Relaxed point defects in NdAsO4 (P21/c)

Each is one defect in a periodic cell, named by the atoms that it adds and removes. Nearby atoms may have rearranged, and its site needn't be the most stable one. Unless it was free, the lattice is the bulk crystal's, which may come from another functional.

Cr in place of one As atom (As11CrNd12O48, charge +1), loosely relaxed in HSE06:
72
Lattice="-6.6911 7.1266 0.0119 -1.789 -7.1266 -6.6937 -4.9021 -7.1266 6.7056" pbc="T T T"
O -8.275 -1.118 -5.952
As -7.395 -2.437 -5.354
O -4.166 -7.171 -4.967
Nd -1.896 -6.114 -4.794
As -5.337 -5.987 -4.673
O -4.451 -4.677 -4.066
O -6.331 -2.08 -4.096
O -6.494 -6.396 -3.502
O -6.486 0.709 -3.51
O -8.689 -0.749 -3.175
O -4.053 -9.589 -2.588
O -8.852 -5.079 -2.571
O -2.152 -5.044 -2.619
O -4.019 -2.455 -2.636
As -9.842 -1.151 -2
As -3.143 -1.14 -2.026
Nd -6.583 -8.186 -1.944
Nd -6.588 -1.061 -1.873
O -4.322 -7.097 -1.703
O -4.319 0.035 -1.724
O -6.594 -10.655 -1.602
O -6.622 -3.538 -1.607
O -6.622 3.618 -1.647
Nd -11.029 -4.685 -1.489
Nd -4.348 -4.629 -1.459
Nd -4.358 2.494 -1.446
As -7.795 -4.717 -1.306
As -7.792 2.434 -1.333
O -2.089 -1.49 -0.756
O -8.742 -8.647 -0.746
O -6.925 -6.034 -0.694
O -8.791 -1.504 -0.731
O -6.901 1.126 -0.729
O -2.256 -4.29 -0.17
O -8.912 -11.41 -0.093
O -8.959 -4.278 -0.146
O -4.447 -2.833 0.145
O -11.175 -2.852 0.204
O -4.451 4.295 0.16
O -6.499 -1.118 0.732
O -6.37 -8.237 0.769
O -11.307 -5.604 0.774
O -4.637 -5.627 0.785
O -4.611 1.498 0.762
Cr -5.551 -9.53 1.327
As -5.587 -2.416 1.321
Nd -9.107 -9.628 1.501
Nd -8.938 -2.503 1.482
Nd -2.351 -2.513 1.453
O -6.78 3.518 1.637
O -6.667 -10.678 1.652
O -9.057 -7.154 1.722
O -6.765 -3.587 1.651
O -9.088 -0.062 1.729
Nd -6.807 1.062 1.891
As -10.24 -5.981 2.027
Nd -6.809 -6.007 1.951
As -3.56 -6.002 2.026
O -9.355 -4.666 2.633
O -11.267 -2.058 2.586
O -4.526 -2.065 2.58
O -9.354 2.43 2.638
O -4.692 -6.431 3.216
O -6.888 -7.843 3.513
O -6.903 -0.745 3.503
O -7.061 -5.034 4.148
O -8.939 -2.454 4.085
As -8.034 -1.158 4.698
Nd -11.5 -1.03 4.908
O -9.203 0.018 5.026
As -5.993 -4.688 5.406
O -5.11 -6.006 6.002

Cr in place of one As atom (As11CrNd12O48, atomic moments summing to 0.9 μB), relaxed in HSE06:
72
Lattice="-6.6911 7.1266 0.0119 -1.789 -7.1266 -6.6937 -4.9021 -7.1266 6.7056" pbc="T T T"
O -8.251 -1.108 -5.964
As -7.374 -2.424 -5.359
O -4.165 -7.161 -4.973
Nd -1.894 -6.064 -4.806
As -5.342 -5.988 -4.662
O -4.465 -4.677 -4.05
O -6.314 -2.072 -4.096
O -6.493 -6.409 -3.492
O -6.491 0.718 -3.494
O -8.688 -0.731 -3.183
O -4.036 -9.577 -2.611
O -8.856 -5.055 -2.574
O -2.16 -5.058 -2.587
O -4.017 -2.457 -2.62
As -9.832 -1.142 -2.003
As -3.135 -1.142 -2.022
Nd -6.58 -8.195 -1.88
Nd -6.588 -1.064 -1.874
O -4.313 -7.09 -1.701
O -4.311 0.033 -1.717
O -6.612 -10.661 -1.621
O -6.622 -3.528 -1.613
O -6.616 3.599 -1.621
Nd -4.349 -4.623 -1.453
Nd -11.038 -4.631 -1.443
Nd -4.346 2.499 -1.445
As -7.796 -4.704 -1.311
As -7.791 2.423 -1.313
O -2.074 -1.496 -0.761
O -8.759 -8.641 -0.744
O -6.913 -6.015 -0.709
O -8.766 -1.499 -0.746
O -6.905 1.113 -0.712
O -2.253 -4.289 -0.151
O -8.926 -11.432 -0.122
O -8.953 -4.292 -0.139
O -11.139 -2.798 0.165
O -4.446 -2.834 0.159
O -4.432 4.287 0.163
O -6.465 -8.241 0.718
O -6.469 -1.099 0.735
O -11.296 -5.611 0.784
O -4.623 -5.623 0.773
O -4.612 1.496 0.77
Cr -5.598 -9.543 1.327
As -5.596 -2.418 1.335
Nd -9.015 -9.642 1.489
Nd -9.079 -2.509 1.479
Nd -2.349 -2.503 1.463
O -6.776 -3.589 1.638
O -6.766 3.529 1.636
O -6.766 -10.721 1.671
O -9.066 -7.166 1.731
O -9.079 -0.044 1.728
Nd -6.803 -6.05 1.904
Nd -6.8 1.059 1.899
As -10.239 -5.988 2.043
As -3.555 -5.988 2.025
O -9.346 -4.685 2.65
O -11.229 -2.123 2.611
O -4.53 -2.073 2.596
O -9.357 2.445 2.643
O -4.698 -6.418 3.2
O -6.891 -7.851 3.505
O -6.893 -0.725 3.521
O -7.062 -5.059 4.129
O -8.937 -2.45 4.094
As -8.039 -1.147 4.696
Nd -11.478 -1.068 4.835
O -9.21 0.032 5.01
As -5.995 -4.71 5.386
O -5.101 -6.019 5.979

Cr in place of one As atom (As11CrNd12O48, charge -1, atomic moments summing to 1.8 μB), loosely relaxed in HSE06:
72
Lattice="-6.6911 7.1266 0.0119 -1.789 -7.1266 -6.6937 -4.9021 -7.1266 6.7056" pbc="T T T"
O -8.255 -1.115 -5.961
As -7.362 -2.42 -5.359
O -4.169 -7.156 -4.982
Nd -1.907 -6.03 -4.816
As -5.349 -5.989 -4.653
O -6.306 -2.061 -4.096
O -4.476 -4.678 -4.044
O -6.491 -6.417 -3.479
O -6.5 0.733 -3.472
O -8.68 -0.712 -3.174
O -4.007 -9.575 -2.638
O -2.176 -5.063 -2.564
O -8.854 -5.041 -2.572
O -4.027 -2.461 -2.604
As -3.131 -1.151 -2.02
As -9.822 -1.143 -1.999
Nd -6.583 -1.066 -1.875
Nd -6.576 -8.2 -1.803
O -6.639 -10.668 -1.653
O -4.305 -7.096 -1.697
O -4.302 0.03 -1.711
O -6.623 -3.511 -1.622
O -6.619 3.585 -1.622
Nd -4.342 2.505 -1.457
Nd -11.047 -4.581 -1.401
Nd -4.361 -4.626 -1.443
As -7.79 -4.693 -1.312
As -7.794 2.416 -1.302
O -2.065 -1.504 -0.763
O -8.777 -8.614 -0.736
O -6.873 -5.99 -0.732
O -8.749 -1.503 -0.748
O -6.912 1.104 -0.701
O -8.961 -11.431 -0.174
O -8.931 -4.322 -0.119
O -2.247 -4.289 -0.137
O -11.122 -2.809 0.14
O -4.434 -2.845 0.175
O -4.431 4.284 0.157
O -6.56 -8.223 0.702
O -6.424 -1.084 0.73
O -11.301 -5.64 0.791
O -4.6 -5.637 0.763
O -4.616 1.497 0.775
As -5.592 -2.421 1.349
Cr -5.641 -9.558 1.364
Nd -8.945 -9.644 1.459
Nd -9.154 -2.499 1.471
Nd -2.34 -2.497 1.474
O -6.849 -10.801 1.63
O -6.766 -3.597 1.633
O -6.751 3.528 1.642
O -9.052 -0.013 1.732
O -9.076 -7.162 1.757
Nd -6.79 -6.11 1.854
Nd -6.79 1.052 1.911
As -3.545 -5.975 2.035
As -10.248 -5.987 2.06
O -4.521 -2.072 2.606
O -11.164 -2.037 2.614
O -9.366 2.47 2.649
O -9.378 -4.671 2.664
O -4.704 -6.388 3.199
O -6.893 -7.887 3.494
O -6.88 -0.719 3.529
O -7.071 -5.103 4.106
O -8.915 -2.46 4.104
As -8.039 -1.138 4.688
Nd -11.452 -1.088 4.777
O -9.215 0.039 4.988
As -6.007 -4.729 5.361
O -5.118 -6.03 5.972

Cr in place of one As atom (As11CrNd12O48, charge -2, atomic moments summing to 2.6 μB), relaxed in HSE06:
72
Lattice="-6.6911 7.1266 0.0119 -1.789 -7.1266 -6.6937 -4.9021 -7.1266 6.7056" pbc="T T T"
O -8.309 -1.119 -5.896
As -7.368 -2.419 -5.357
O -4.214 -7.141 -5.057
Nd -1.94 -6.055 -4.742
As -5.377 -5.975 -4.677
O -4.484 -4.675 -4.068
O -6.31 -2.079 -4.094
O -6.587 -6.415 -3.578
O -6.509 0.723 -3.471
O -8.714 -0.65 -3.032
O -4.028 -9.504 -2.573
O -8.854 -5 -2.556
O -2.157 -4.974 -2.563
O -4.036 -2.442 -2.623
O -4.498 -6.915 -2.026
As -3.126 -1.149 -2.019
Nd -6.52 -8.172 -1.866
Nd -6.625 -1.111 -1.881
As -9.858 -1.064 -1.774
O -4.271 0.048 -1.696
O -6.617 -10.688 -1.638
O -6.56 -3.589 -1.628
O -6.595 3.587 -1.579
Nd -4.346 -4.634 -1.472
Nd -4.33 2.508 -1.473
Nd -11.01 -4.522 -1.411
As -7.784 -4.706 -1.287
As -7.79 2.431 -1.273
O -8.529 -1.86 -0.774
O -2.052 -1.542 -0.78
O -8.773 -8.58 -0.732
O -6.894 -6.033 -0.732
O -6.938 1.086 -0.707
O -8.965 -11.388 -0.204
O -2.221 -4.301 -0.084
O -8.907 -4.451 -0.041
O -4.451 4.341 0.131
O -11.092 -2.846 0.194
O -4.396 -2.849 0.201
O -6.526 -8.234 0.706
O -4.595 -5.663 0.735
O -6.33 -1.031 0.74
O -4.621 1.58 0.747
O -11.331 -5.659 0.784
As -5.562 -2.403 1.347
Nd -8.947 -9.631 1.447
Cr -5.633 -9.572 1.391
Nd -9.128 -2.536 1.459
Nd -2.321 -2.472 1.534
O -6.86 -10.8 1.64
O -6.752 -3.571 1.611
O -9.066 -0.028 1.692
O -6.746 3.522 1.653
O -9.084 -7.163 1.762
Nd -6.803 -6.122 1.828
Nd -6.812 1.071 1.878
As -3.548 -5.984 2.019
As -10.272 -5.994 2.05
O -4.513 -2.098 2.635
O -11.164 -2.045 2.645
O -9.404 -4.678 2.668
O -9.36 2.451 2.653
O -4.711 -6.393 3.179
O -6.89 -7.883 3.488
O -6.897 -0.709 3.509
O -7.057 -5.088 4.077
O -8.891 -2.467 4.107
As -8.034 -1.13 4.688
Nd -11.462 -1.085 4.782
O -9.225 0.041 4.964
As -6.006 -4.734 5.352
O -5.174 -6.059 5.983

Cr in place of one As atom (As11CrNd12O48, charge -3, atomic moments summing to 1.8 μB), loosely relaxed in HSE06:
72
Lattice="-6.6911 7.1266 0.0119 -1.789 -7.1266 -6.6937 -4.9021 -7.1266 6.7056" pbc="T T T"
O -8.272 -1.101 -5.882
As -7.362 -2.41 -5.317
O -4.201 -7.137 -5.11
Nd -1.983 -6.077 -4.72
As -5.331 -6.06 -4.35
O -4.481 -4.58 -4.086
O -6.312 -2.085 -4.046
O -6.839 -6.438 -3.564
O -6.516 0.69 -3.472
O -8.709 -0.669 -2.993
O -4.713 -6.594 -2.644
O -2.093 -4.949 -2.565
O -4.003 -2.441 -2.623
O -4.064 -9.459 -2.547
O -8.898 -4.969 -2.527
As -3.099 -1.15 -2.009
Nd -6.507 -8.126 -1.928
Nd -6.654 -1.135 -1.871
O -6.61 -10.684 -1.682
As -9.848 -1.047 -1.675
O -4.26 0.019 -1.657
O -6.548 -3.621 -1.62
Nd -4.292 -4.598 -1.55
O -6.55 3.607 -1.53
Nd -11.012 -4.506 -1.403
As -7.788 -4.722 -1.28
Nd -4.325 2.426 -1.292
As -7.747 2.451 -1.259
O -8.556 -1.931 -0.79
O -2.007 -1.571 -0.797
O -8.762 -8.565 -0.746
O -6.923 -6.069 -0.731
O -6.853 1.115 -0.721
O -8.922 -11.366 -0.211
O -2.184 -4.318 -0.069
O -8.872 -4.482 0.006
O -11.056 -2.875 0.224
O -4.372 -2.833 0.19
O -4.428 4.328 0.195
O -6.476 -8.222 0.687
O -4.597 -5.664 0.66
O -6.374 -1.067 0.696
O -11.332 -5.662 0.79
O -4.536 1.538 0.932
As -5.554 -2.399 1.321
Cr -5.62 -9.572 1.385
Nd -8.952 -9.66 1.46
Nd -9.106 -2.556 1.49
O -6.84 -10.799 1.64
O -6.713 -3.589 1.622
Nd -2.314 -2.421 1.559
O -9.092 -0.031 1.643
O -6.761 3.55 1.669
O -9.091 -7.173 1.772
Nd -6.823 -6.123 1.807
Nd -6.808 1.084 1.83
As -3.563 -5.977 1.961
As -10.279 -5.998 2.063
O -11.155 -2.054 2.65
O -4.511 -2.05 2.603
O -9.402 2.46 2.631
O -9.411 -4.69 2.693
O -4.731 -6.401 3.115
O -6.991 -0.807 3.436
O -6.884 -7.874 3.484
O -7.076 -5.104 4.087
O -8.966 -2.502 4.196
As -8.057 -1.164 4.691
Nd -11.422 -1.083 4.758
O -9.227 0.04 4.961
As -5.994 -4.729 5.326
O -5.147 -6.051 5.947

Ce in place of one Nd atom (As12CeNd11O48, charge -1, atomic moments summing to 1.7 μB), loosely relaxed in r2SCAN:
72
Lattice="-6.6911 7.1266 0.0119 -1.789 -7.1266 -6.6937 -4.9021 -7.1266 6.7056" pbc="T T T"
O -8.272 -1.101 -5.956
As -7.376 -2.428 -5.394
O -4.23 -7.177 -5.028
Ce -1.887 -6.006 -4.799
As -5.359 -5.971 -4.669
O -6.331 -2.156 -4.101
O -4.431 -4.698 -4.029
O -6.431 0.708 -3.583
O -6.494 -6.396 -3.476
O -8.679 -0.747 -3.204
O -4.044 -9.554 -2.613
O -8.847 -5.021 -2.605
O -2.168 -5.018 -2.566
O -4.042 -2.431 -2.602
As -3.087 -1.158 -1.996
As -9.797 -1.143 -1.991
Nd -6.497 -1.045 -1.941
Nd -6.528 -8.2 -1.844
O -4.271 -7.075 -1.689
O -6.633 -10.669 -1.574
O -6.604 -3.515 -1.617
O -4.231 0.023 -1.583
O -6.62 3.606 -1.615
Nd -4.388 2.464 -1.528
Nd -11.073 -4.61 -1.423
Nd -4.365 -4.634 -1.441
As -7.79 -4.693 -1.331
As -7.784 2.419 -1.295
O -2.036 -1.623 -0.753
O -8.707 -1.503 -0.752
O -6.836 1.115 -0.759
O -8.739 -8.627 -0.725
O -6.894 -6.002 -0.726
O -8.969 -11.46 -0.114
O -2.222 -4.385 -0.08
O -8.946 -4.298 -0.149
O -11.13 -2.686 0.1
O -4.459 4.347 0.081
O -4.418 -2.815 0.159
O -6.42 -8.15 0.721
O -6.437 -1.073 0.733
O -4.622 -5.604 0.778
O -11.556 -5.261 0.816
O -4.646 1.586 0.795
As -5.575 -9.492 1.319
As -5.574 -2.404 1.336
Nd -9.036 -9.613 1.509
Nd -9.029 -2.531 1.498
Nd -2.319 -2.487 1.485
O -6.762 -3.577 1.614
O -6.773 3.525 1.595
O -6.807 -10.601 1.669
O -9.082 -0.042 1.727
As -10.211 -6.053 1.821
Nd -6.868 -6.052 1.933
Nd -6.835 1.08 1.888
As -3.556 -5.973 2.032
O -8.889 -7.334 2.061
O -9.321 -4.732 2.589
O -11.196 -2.078 2.608
O -4.525 -2.101 2.626
O -9.323 2.449 2.645
O -4.673 -6.366 3.244
O -6.886 -0.736 3.514
O -6.79 -7.853 3.589
O -7.083 -4.988 4.093
O -8.954 -2.416 4.087
As -8.019 -1.137 4.712
Nd -11.42 -1.083 4.855
O -9.168 0.058 5.076
As -6.036 -4.721 5.389
O -5.195 -6.077 5.948

Ce in place of one Nd atom (As12CeNd11O48, charge -3), loosely relaxed in r2SCAN:
72
Lattice="-6.6911 7.1266 0.0119 -1.789 -7.1266 -6.6937 -4.9021 -7.1266 6.7056" pbc="T T T"
O -6.101 -2.864 -6.441
O -8.054 -1.063 -6.021
As -7.26 -2.387 -5.301
O -4.219 -7.171 -4.908
Ce -1.963 -6.195 -4.791
As -5.409 -6 -4.607
O -4.659 -4.639 -3.958
O -6.185 -2.031 -4.041
O -6.537 0.693 -3.587
O -6.567 -6.482 -3.474
O -8.786 -1.273 -3.512
O -3.726 -2.61 -2.651
O -4.221 -9.406 -2.554
O -8.807 -5.017 -2.571
O -2.672 -6.284 -2.532
As -9.89 -0.865 -2.15
As -3.066 -1.21 -1.957
Nd -6.692 -0.992 -1.891
Nd -6.555 -8.318 -1.819
O -4.336 -0.104 -1.738
O -6.677 -10.739 -1.568
O -6.576 -3.517 -1.571
As -7.722 2.596 -1.62
O -4.594 -7.197 -1.431
Nd -4.289 -4.769 -1.401
Nd -11.042 -4.479 -1.448
Nd -4.473 2.507 -1.43
O -6.462 3.846 -1.413
As -7.766 -4.686 -1.28
O -8.826 -1.338 -0.875
O -6.717 1.303 -0.862
O -8.786 -8.585 -0.737
O -6.925 -6.016 -0.634
O -2.041 -1.454 -0.642
O -2.167 -4.306 -0.28
O -8.948 -4.217 -0.15
O -4.41 -2.842 0.125
O -11.143 -2.82 0.346
O -11.292 -5.676 0.674
O -6.521 -1.158 0.685
O -4.62 1.415 0.758
O -6.676 -8.515 0.896
O -4.563 -5.647 0.876
As -5.593 -2.466 1.286
Nd -9.017 -2.332 1.377
Nd -8.87 -9.715 1.474
Nd -2.246 -2.537 1.524
O -7.115 -11.404 1.557
O -6.772 -3.652 1.578
O -6.652 3.549 1.637
As -5.474 -9.551 1.727
O -8.899 0.079 1.664
O -9.006 -7.028 1.768
Nd -6.81 1.152 1.837
Nd -6.696 -6.165 1.905
As -10.264 -5.91 1.988
As -3.487 -6.024 2.13
O -10.986 -1.157 2.346
O -4.559 -2.15 2.582
O -9.182 2.446 2.587
O -9.58 -4.51 2.661
O -4.559 -6.012 3.463
O -6.893 -0.771 3.452
O -6.785 -7.807 3.634
O -7.124 -5.08 4.057
O -8.987 -2.392 4.102
As -8.023 -1.112 4.662
Nd -11.355 -0.983 4.847
O -9.14 0.135 4.938
As -6.09 -4.783 5.369
O -5.306 -6.126 6.041
O -7.285 -4.3 6.466

Ce in place of one Nd atom (As12CeNd11O48, charge -2, atomic moments summing to 1 μB), loosely relaxed in r2SCAN:
72
Lattice="-6.6911 7.1266 0.0119 -1.789 -7.1266 -6.6937 -4.9021 -7.1266 6.7056" pbc="T T T"
O -6.098 -2.875 -6.422
O -8.116 -1.102 -6.003
As -7.282 -2.404 -5.29
O -4.228 -7.207 -4.923
Ce -1.956 -6.178 -4.737
As -5.355 -5.977 -4.633
O -4.431 -4.675 -4.065
O -6.192 -2.011 -4.049
O -6.511 -6.346 -3.452
O -8.724 -1.237 -3.454
O -6.496 0.76 -3.519
O -4.196 -9.386 -2.588
O -8.846 -5.043 -2.605
O -3.821 -2.591 -2.635
O -2.648 -6.27 -2.435
As -9.872 -0.866 -2.104
As -3.104 -1.199 -1.987
Nd -6.541 -8.26 -1.898
Nd -6.709 -0.997 -1.885
O -4.335 -0.062 -1.735
O -6.628 -10.705 -1.62
O -6.58 -3.537 -1.626
Nd -11.006 -4.522 -1.483
As -7.736 2.577 -1.535
O -4.589 -7.203 -1.39
Nd -4.282 -4.762 -1.413
Nd -4.449 2.499 -1.398
As -7.78 -4.694 -1.335
O -6.443 3.795 -1.307
O -8.76 -8.605 -0.786
O -8.829 -1.365 -0.821
O -6.735 1.272 -0.807
O -6.971 -6.021 -0.658
O -2.045 -1.459 -0.694
O -2.162 -4.354 -0.158
O -8.94 -4.209 -0.182
O -8.917 -11.44 -0.093
O -4.417 -2.815 0.106
O -11.16 -2.834 0.213
O -11.284 -5.627 0.709
O -6.531 -1.127 0.676
O -6.598 -8.325 0.814
O -4.661 -5.545 0.836
O -4.602 1.434 0.761
As -5.582 -2.42 1.266
As -5.596 -9.57 1.402
Nd -9.008 -2.416 1.41
Nd -8.943 -9.604 1.502
Nd -2.235 -2.508 1.516
O -6.775 -3.585 1.607
O -9.064 -7.132 1.719
O -9.104 0.017 1.714
O -6.654 3.524 1.687
O -6.712 -10.789 1.781
Nd -6.835 1.122 1.77
Nd -6.843 -6.042 1.921
As -10.253 -5.952 1.996
As -3.568 -5.928 2.06
O -9.361 -4.639 2.607
O -4.554 -2.069 2.553
O -11.194 -2.014 2.628
O -9.325 2.491 2.661
O -4.694 -6.318 3.26
O -6.919 -0.727 3.408
O -6.861 -7.842 3.548
O -7.102 -5.047 4.124
O -8.944 -2.419 4.077
As -8.022 -1.109 4.637
Nd -11.415 -1.06 4.881
O -9.174 0.098 4.953
As -6.026 -4.749 5.392
O -5.158 -6.065 6.004

Ce in place of one Nd atom (As12CeNd11O48, atomic moments summing to 1 μB), loosely relaxed in r2SCAN:
72
Lattice="-6.6911 7.1266 0.0119 -1.789 -7.1266 -6.6937 -4.9021 -7.1266 6.7056" pbc="T T T"
O -8.293 -1.114 -5.963
As -7.365 -2.408 -5.363
O -4.205 -7.168 -4.993
Ce -1.932 -6.022 -4.808
As -5.356 -5.967 -4.66
O -4.432 -4.672 -4.053
O -6.299 -2.049 -4.101
O -6.493 -6.368 -3.463
O -6.456 0.768 -3.434
O -8.677 -0.755 -3.202
O -4.049 -9.571 -2.613
O -8.869 -5.058 -2.567
O -2.171 -5.044 -2.569
O -4.048 -2.438 -2.62
As -9.812 -1.153 -1.999
As -3.116 -1.149 -2.017
Nd -6.543 -8.197 -1.869
Nd -6.539 -1.072 -1.865
O -4.285 -7.087 -1.687
O -4.278 0.04 -1.679
O -6.622 -10.64 -1.617
O -6.623 -3.524 -1.627
O -6.616 3.601 -1.611
Nd -4.372 -4.633 -1.452
Nd -4.364 2.489 -1.459
Nd -11.064 -4.64 -1.44
As -7.798 -4.707 -1.308
As -7.791 2.419 -1.292
O -2.043 -1.521 -0.765
O -8.738 -8.644 -0.75
O -6.874 -6.007 -0.714
O -8.736 -1.514 -0.747
O -6.885 1.109 -0.701
O -8.921 -11.46 -0.094
O -8.931 -4.317 -0.102
O -2.241 -4.321 -0.104
O -11.123 -2.79 0.147
O -4.434 -2.789 0.13
O -4.433 4.331 0.131
O -6.48 -8.212 0.733
O -6.487 -1.096 0.74
O -11.303 -5.59 0.793
O -4.63 -5.591 0.775
O -4.636 1.537 0.781
As -5.567 -9.512 1.334
As -5.571 -2.4 1.334
Nd -9.008 -9.597 1.487
Nd -8.995 -2.478 1.486
Nd -2.311 -2.482 1.477
O -6.745 -3.585 1.645
O -6.749 -10.688 1.658
O -9.075 -7.153 1.716
O -9.085 -0.029 1.71
O -6.746 3.534 1.655
Nd -6.828 -6.033 1.894
Nd -6.836 1.087 1.898
As -3.559 -5.967 2.027
As -10.242 -5.966 2.052
O -9.305 -4.675 2.647
O -11.188 -2.055 2.611
O -4.505 -2.063 2.601
O -9.323 2.449 2.65
O -4.699 -6.373 3.22
O -6.885 -7.87 3.489
O -6.889 -0.749 3.489
O -7.071 -5.048 4.125
O -8.944 -2.447 4.087
As -8.022 -1.151 4.689
Nd -11.443 -1.074 4.834
O -9.191 0.035 5.017
As -5.998 -4.708 5.386
O -5.056 -6.005 5.95

Ce in place of one Nd atom (As12CeNd11O48, charge +1), loosely relaxed in HSE06:
72
Lattice="-6.6911 7.1266 0.0119 -1.789 -7.1266 -6.6937 -4.9021 -7.1266 6.7056" pbc="T T T"
O -8.223 -1.024 -5.895
As -7.374 -2.4 -5.341
O -4.084 -7.104 -4.967
Ce -1.866 -6.088 -4.777
As -5.313 -5.96 -4.664
O -4.42 -4.655 -4.061
O -6.311 -2.085 -4.074
O -6.453 -6.393 -3.49
O -6.545 0.705 -3.533
O -8.69 -0.678 -3.21
O -4.005 -9.572 -2.66
O -2.121 -5.1 -2.659
O -8.84 -5.051 -2.58
O -4.011 -2.456 -2.606
As -9.835 -1.135 -2.021
As -3.134 -1.136 -2.01
Nd -6.6 -8.193 -1.878
Nd -6.562 -1.086 -1.852
O -4.31 -7.09 -1.712
O -4.321 0.039 -1.728
O -6.613 -10.671 -1.614
O -6.62 -3.537 -1.59
O -6.623 3.599 -1.646
Nd -11.029 -4.615 -1.479
Nd -4.377 -4.626 -1.451
Nd -4.337 2.523 -1.447
As -7.795 -4.718 -1.3
As -7.784 2.413 -1.346
O -8.776 -8.626 -0.753
O -8.756 -1.506 -0.785
O -6.908 -6.032 -0.703
O -2.071 -1.472 -0.741
O -6.899 1.11 -0.732
O -2.273 -4.294 -0.221
O -8.951 -11.396 -0.126
O -8.958 -4.317 -0.129
O -11.132 -2.844 0.154
O -4.455 -2.843 0.163
O -4.458 4.336 0.153
O -6.488 -1.115 0.738
O -6.539 -8.318 0.757
O -4.622 -5.651 0.775
O -11.375 -5.615 0.811
O -4.59 1.506 0.77
As -5.591 -9.598 1.326
As -5.601 -2.425 1.342
Nd -2.374 -2.52 1.445
Nd -9.022 -9.611 1.47
Nd -9.03 -2.496 1.47
O -6.731 -10.835 1.627
O -6.785 3.568 1.608
O -9.092 -7.148 1.72
O -6.773 -3.602 1.657
O -9.064 -0.044 1.724
Nd -6.78 -6.074 1.909
Nd -6.791 1.063 1.903
As -10.254 -5.974 2.035
As -3.546 -5.996 2.026
O -11.236 -2.089 2.599
O -4.527 -2.052 2.59
O -9.343 2.447 2.617
O -9.397 -4.667 2.661
O -4.681 -6.398 3.222
O -6.891 -7.859 3.513
O -6.891 -0.71 3.517
O -7.058 -5.079 4.142
O -8.939 -2.434 4.075
As -8.048 -1.13 4.685
Nd -11.477 -1.063 4.815
O -9.217 0.05 5.01
As -6.007 -4.704 5.406
O -5.144 -6.016 6.062

Ce in place of one Nd atom (As12CeNd11O48, atomic moments summing to 1 μB), relaxed in HSE06:
72
Lattice="-6.6911 7.1266 0.0119 -1.789 -7.1266 -6.6937 -4.9021 -7.1266 6.7056" pbc="T T T"
O -8.267 -1.123 -5.977
As -7.374 -2.423 -5.366
O -4.199 -7.166 -4.981
Ce -1.914 -6.042 -4.805
As -5.357 -5.979 -4.663
O -4.458 -4.68 -4.054
O -6.32 -2.062 -4.1
O -6.501 -6.397 -3.488
O -6.452 0.739 -3.463
O -8.675 -0.728 -3.171
O -4.018 -9.573 -2.616
O -8.85 -5.046 -2.571
O -2.154 -5.029 -2.569
O -4.023 -2.442 -2.622
As -9.822 -1.142 -1.994
As -3.128 -1.138 -2.017
Nd -6.578 -8.178 -1.87
Nd -6.572 -1.055 -1.871
O -4.3 -7.085 -1.704
O -4.294 0.042 -1.696
O -6.606 -10.635 -1.607
O -6.61 -3.522 -1.616
O -6.602 3.597 -1.599
Nd -4.332 2.504 -1.455
Nd -11.031 -4.622 -1.433
Nd -4.34 -4.614 -1.446
As -7.787 -4.696 -1.311
As -7.784 2.43 -1.291
O -2.065 -1.505 -0.761
O -8.759 -8.632 -0.739
O -6.9 -6.007 -0.713
O -8.756 -1.499 -0.738
O -6.917 1.105 -0.696
O -8.918 -11.439 -0.121
O -8.932 -4.284 -0.132
O -2.245 -4.287 -0.129
O -11.12 -2.82 0.175
O -4.434 -2.818 0.161
O -4.426 4.296 0.157
O -6.441 -8.198 0.726
O -6.464 -1.096 0.742
O -11.275 -5.612 0.792
O -4.608 -5.604 0.769
O -4.623 1.521 0.771
As -5.576 -9.517 1.334
As -5.583 -2.411 1.339
Nd -9.038 -9.62 1.483
Nd -9.027 -2.496 1.483
Nd -2.34 -2.497 1.472
O -6.767 -10.675 1.638
O -6.76 -3.586 1.633
O -6.759 3.529 1.641
O -9.055 -7.16 1.737
O -9.069 -0.027 1.725
Nd -6.791 -6.049 1.899
Nd -6.807 1.069 1.904
As -3.548 -5.975 2.027
As -10.22 -5.977 2.053
O -9.323 -4.672 2.648
O -11.208 -2.064 2.616
O -4.525 -2.072 2.607
O -9.352 2.455 2.654
O -4.698 -6.401 3.193
O -6.884 -7.842 3.514
O -6.891 -0.72 3.521
O -7.049 -5.036 4.118
O -8.919 -2.449 4.089
As -8.034 -1.141 4.698
Nd -11.476 -1.06 4.826
O -9.207 0.035 5.008
As -5.985 -4.693 5.377
O -5.079 -6.003 5.947
